Relaxed structures: I4/mmm Bi2O2Se(103) on P-3m1 CaMg2As2(0001)

3 cells of Bi2O2Se(103) on 6 of CaMg2As2(0001), with [31-1] along [11-20]; the film is strained by +1.7% and −2.4% in the plane and +0.6% along its normal. The learned potential PET-MAD placed the film on the substrate, for up to three pairs of terminations. DFT then relaxed up to 6 Å on each side of the interface, with the rest of the substrate held and the rest of the film rigid, and the same atoms of each slab alone.

The interface (36 As, 48 Bi, 18 Ca, 36 Mg, 48 O and 24 Se atoms), relaxed in r2SCAN+rVV10:
210
Lattice="-8.6709 0 0 2.1677 -11.2638 0 0 0 56" pbc="T T F"
Mg -4.338 -10.008 6.877
Mg -0.003 -10.008 6.877
Mg -6.506 -6.253 6.877
Mg -2.17 -6.253 6.877
Mg -4.338 -2.499 6.877
Mg -0.003 -2.499 6.877
As -6.505 -8.758 7.496
As -2.17 -8.758 7.496
As -4.337 -5.003 7.496
As -0.002 -5.003 7.496
As -6.505 -1.248 7.496
As -2.17 -1.248 7.496
Ca -6.5 -11.26 9.33
Ca -2.164 -11.26 9.33
Ca -4.332 -7.505 9.33
Ca 0.004 -7.505 9.33
Ca -6.5 -3.75 9.33
Ca -2.164 -3.75 9.33
As -4.335 -10.013 11.077
As 0 -10.013 11.077
As -6.503 -6.258 11.077
As -2.167 -6.258 11.077
As -4.335 -2.504 11.077
As 0 -2.504 11.077
Mg -6.503 -8.761 11.896
Mg -2.168 -8.761 11.896
Mg -4.335 -5.006 11.896
Mg 0 -5.006 11.896
Mg -6.503 -1.252 11.896
Mg -2.168 -1.252 11.896
Mg -4.335 -10.012 13.798
Mg 0 -10.012 13.798
Mg -6.503 -6.258 13.798
Mg -2.168 -6.258 13.798
Mg -4.335 -2.503 13.798
Mg 0 -2.503 13.798
As -6.503 -8.761 14.616
As -2.168 -8.761 14.616
As -4.335 -5.006 14.616
As 0 -5.006 14.616
As -6.503 -1.252 14.616
As -2.168 -1.252 14.616
Ca -4.335 -7.509 16.396
Ca 0 -7.509 16.396
Ca -6.503 -3.755 16.396
Ca -2.168 -3.755 16.396
Ca -4.335 0 16.396
Ca 0 0 16.396
As -4.335 -10.012 18.177
As 0 -10.012 18.177
As -6.503 -6.258 18.177
As -2.168 -6.258 18.177
As -4.335 -2.503 18.177
As 0 -2.503 18.177
Mg -6.503 -8.761 18.995
Mg -2.168 -8.761 18.995
Mg -4.335 -5.006 18.995
Mg 0 -5.006 18.995
Mg -6.503 -1.252 18.995
Mg -2.168 -1.252 18.995
Mg -4.335 -10.012 20.897
Mg 0 -10.012 20.897
Mg -6.503 -6.258 20.897
Mg -2.168 -6.258 20.897
Mg -4.335 -2.503 20.897
Mg 0 -2.503 20.897
As -6.511 -8.749 21.732
As -2.16 -8.75 21.727
As -4.339 -5.023 21.729
As 0.014 -5.024 21.725
As -6.503 -1.251 21.662
As -2.177 -1.242 21.713
Ca -8.619 -0.014 23.41
Ca -2.265 -11.252 23.487
Ca -4.311 -7.548 23.509
Ca -2.166 -3.796 23.471
Ca -6.461 -3.674 23.457
Ca -0.012 -7.51 23.575
As -0.018 -2.481 25.06
As -4.382 -10.07 25.156
As -4.429 -2.455 25.209
As -0.189 -9.96 25.431
As -1.988 -6.166 25.438
As -6.291 -6.384 25.493
Mg -2.21 -1.264 25.63
Mg -6.5 -8.987 26.036
Mg 0.317 -4.834 26.043
Mg -2.494 -8.67 26.179
Mg -4.169 -4.828 26.176
Mg -6.637 -1.204 26.223
O -7.706 -4.87 27.913
O -6.669 -8.974 27.988
O -7.646 -1.258 27.951
Bi -6.44 -6.725 28.417
Bi -0.259 -9.499 28.536
Bi -1.447 -5.794 28.546
Se -3.073 -8.059 28.729
Bi -2.111 -1.937 28.712
Se -3.911 -4.247 28.802
Se -4.48 -0.42 28.912
Bi -5.5 -10.665 29.074
Bi -7.172 -3.116 29.098
O 0.23 -7.263 29.29
O 1.067 -11.168 29.47
O -0.563 -3.352 29.577
O -0.694 -9.435 30.931
O -1.523 -5.685 30.892
O -2.297 -1.928 30.91
Bi -2.919 -9.836 31.434
Bi -3.777 -6.153 31.468
Bi -4.51 -2.329 31.466
Se -5.909 -8.605 31.608
Se -6.665 -4.848 31.619
Se -7.346 -1.071 31.577
Bi -0.153 -7.385 31.652
Bi 0.494 -11.158 31.809
Bi -1.008 -3.705 31.786
O -2.403 -7.815 32.326
O -3.206 -4.098 32.316
O -3.872 -0.32 32.354
O -3.426 -9.973 33.71
O -4.149 -6.218 33.71
O -4.871 -2.464 33.71
Bi -5.641 -10.451 34.26
Bi -6.364 -6.696 34.26
Bi -7.086 -2.942 34.26
Se 0.087 -9.175 34.429
Se -0.636 -5.42 34.429
Se -1.359 -1.666 34.429
Bi -2.874 -7.928 34.593
Bi -3.597 -4.174 34.593
Bi -4.319 -0.419 34.593
O -5.084 -8.4 35.145
O -5.807 -4.645 35.145
O -6.53 -0.891 35.145
O -6.064 -10.569 36.539
O -6.786 -6.814 36.539
O -7.509 -3.06 36.539
Bi 0.392 -11.047 37.089
Bi -0.33 -7.292 37.089
Bi -1.053 -3.537 37.089
Se -2.551 -9.771 37.258
Se -3.273 -6.016 37.258
Se -3.996 -2.262 37.258
Bi -5.512 -8.524 37.422
Bi -6.234 -4.77 37.422
Bi -6.957 -1.015 37.422
O 0.949 -8.996 37.974
O 0.226 -5.241 37.974
O -0.496 -1.487 37.974
O -0.03 -11.165 39.368
O -0.753 -7.41 39.368
O -1.475 -3.655 39.368
Bi -2.968 -7.888 39.918
Bi -3.691 -4.133 39.918
Bi -4.413 -0.379 39.918
Se -5.189 -10.367 40.087
Se -5.911 -6.612 40.087
Se -6.634 -2.858 40.087
Bi 0.522 -9.12 40.251
Bi -0.201 -5.366 40.251
Bi -0.923 -1.611 40.251
O -1.689 -9.592 40.803
O -2.411 -5.837 40.803
O -3.134 -2.082 40.803
O -3.39 -8.006 42.197
O -4.113 -4.251 42.197
O -4.836 -0.497 42.197
Bi -5.606 -8.484 42.747
Bi -6.328 -4.729 42.747
Bi -7.051 -0.975 42.747
Se 0.845 -10.963 42.916
Se 0.122 -7.208 42.916
Se -0.6 -3.454 42.916
Bi -2.116 -9.716 43.079
Bi -2.838 -5.962 43.079
Bi -3.561 -2.207 43.079
O -4.326 -10.188 43.632
O -5.049 -6.433 43.632
O -5.771 -2.678 43.632
O -6.091 -8.582 44.983
O -6.814 -4.827 44.983
O -7.537 -1.073 44.983
Bi 0.429 -8.997 45.459
Bi -0.293 -5.243 45.459
Bi -1.016 -1.488 45.459
Se -2.525 -7.817 45.767
Se -3.248 -4.063 45.767
Se -3.971 -0.308 45.767
Bi -4.779 -10.319 46.013
Bi -5.502 -6.564 46.013
Bi -6.224 -2.809 46.013
O 1.634 -10.731 46.43
O 0.911 -6.976 46.43
O 0.189 -3.222 46.43
O 0.012 -9.078 47.8
O -0.711 -5.323 47.8
O -1.434 -1.569 47.8
Bi -2.144 -9.349 48.307
Bi -2.867 -5.594 48.307
Bi -3.589 -1.839 48.307
Se -5.307 -8.412 48.355
Se -6.03 -4.657 48.355
Se -6.752 -0.903 48.355
Bi 1.29 -10.769 48.623
Bi 0.567 -7.014 48.623
Bi -0.156 -3.26 48.623
O -0.913 -11.197 49.177
O -1.635 -7.442 49.177
O -2.358 -3.687 49.177

The strained slab of I4/mmm Bi2O2Se(103) alone (48 Bi, 48 O and 24 Se atoms), relaxed in r2SCAN+rVV10:
120
Lattice="-8.6709 0 0 2.1677 -11.2638 0 0 0 34.56" pbc="T T F"
O -6.849 -8.995 6.724
O -7.571 -5.241 6.723
O -8.294 -1.486 6.723
Bi -0.424 -9.429 7.32
Bi -1.147 -5.674 7.32
Bi -1.869 -1.919 7.32
Bi -5.641 -10.864 7.594
Se -3.113 -7.986 7.578
Bi -6.364 -7.109 7.594
Se -3.835 -4.231 7.578
Bi -7.087 -3.356 7.594
Se -4.558 -0.477 7.578
O 0.907 -11.104 8.155
O 0.185 -7.351 8.155
O -0.539 -3.596 8.156
O -0.724 -9.453 9.511
O -1.447 -5.697 9.51
O -2.17 -1.944 9.51
Bi -2.995 -9.874 9.955
Bi -3.718 -6.12 9.955
Bi -4.44 -2.365 9.955
Se -5.927 -8.57 10.15
Se -6.65 -4.816 10.15
Se -7.372 -1.061 10.15
Bi 0.469 -11.199 10.466
Bi -0.254 -7.444 10.465
Bi -0.976 -3.69 10.466
O -2.396 -7.844 10.965
O -3.118 -4.089 10.965
O -3.841 -0.334 10.965
O -3.433 -9.993 12.32
O -4.155 -6.238 12.32
O -4.878 -2.483 12.32
Bi -5.648 -10.471 12.87
Bi -6.37 -6.716 12.87
Bi -7.093 -2.961 12.87
Se 0.08 -9.195 13.039
Se -0.643 -5.44 13.039
Se -1.365 -1.686 13.039
Bi -2.881 -7.948 13.203
Bi -3.604 -4.194 13.203
Bi -4.326 -0.439 13.203
O -5.091 -8.42 13.755
O -5.814 -4.665 13.755
O -6.536 -0.91 13.755
O -6.07 -10.589 15.149
O -6.793 -6.834 15.149
O -7.516 -3.079 15.149
Bi 0.386 -11.066 15.699
Bi -0.337 -7.312 15.699
Bi -1.06 -3.557 15.699
Se -2.558 -9.791 15.868
Se -3.28 -6.036 15.868
Se -4.003 -2.282 15.868
Bi -5.518 -8.544 16.032
Bi -6.241 -4.79 16.032
Bi -6.964 -1.035 16.032
O 0.942 -9.016 16.584
O 0.22 -5.261 16.584
O -0.503 -1.506 16.584
O -0.037 -11.185 17.978
O -0.76 -7.43 17.978
O -1.482 -3.675 17.978
Bi -2.975 -7.908 18.528
Bi -3.697 -4.153 18.528
Bi -4.42 -0.399 18.528
Se -5.195 -10.387 18.697
Se -5.918 -6.632 18.697
Se -6.64 -2.877 18.697
Bi 0.515 -9.14 18.86
Bi -0.208 -5.386 18.86
Bi -0.93 -1.631 18.86
O -1.695 -9.612 19.413
O -2.418 -5.857 19.413
O -3.141 -2.102 19.413
O -3.397 -8.026 20.807
O -4.12 -4.271 20.807
O -4.842 -0.517 20.807
Bi -5.612 -8.504 21.357
Bi -6.335 -4.749 21.357
Bi -7.057 -0.995 21.357
Se 0.838 -10.983 21.526
Se 0.115 -7.228 21.526
Se -0.607 -3.473 21.526
Bi -2.123 -9.736 21.689
Bi -2.845 -5.981 21.689
Bi -3.568 -2.227 21.689
O -4.333 -10.207 22.241
O -5.056 -6.453 22.241
O -5.778 -2.698 22.241
O -6.098 -8.602 23.592
O -6.821 -4.847 23.592
O -7.543 -1.093 23.592
Bi 0.423 -9.017 24.069
Bi -0.3 -5.263 24.069
Bi -1.022 -1.508 24.069
Se -2.532 -7.837 24.376
Se -3.255 -4.083 24.376
Se -3.977 -0.328 24.376
Bi -4.786 -10.339 24.623
Bi -5.508 -6.584 24.623
Bi -6.231 -2.829 24.623
O 1.627 -10.751 25.04
O 0.905 -6.996 25.04
O 0.182 -3.241 25.04
O 0.005 -9.098 26.41
O -0.718 -5.343 26.41
O -1.44 -1.588 26.41
Bi -2.151 -9.369 26.917
Bi -2.873 -5.614 26.917
Bi -3.596 -1.859 26.917
Se -5.314 -8.432 26.965
Se -6.037 -4.677 26.965
Se -6.759 -0.923 26.965
Bi 1.283 -10.789 27.233
Bi 0.56 -7.034 27.233
Bi -0.162 -3.28 27.233
O -0.92 -11.216 27.787
O -1.642 -7.462 27.787
O -2.365 -3.707 27.787
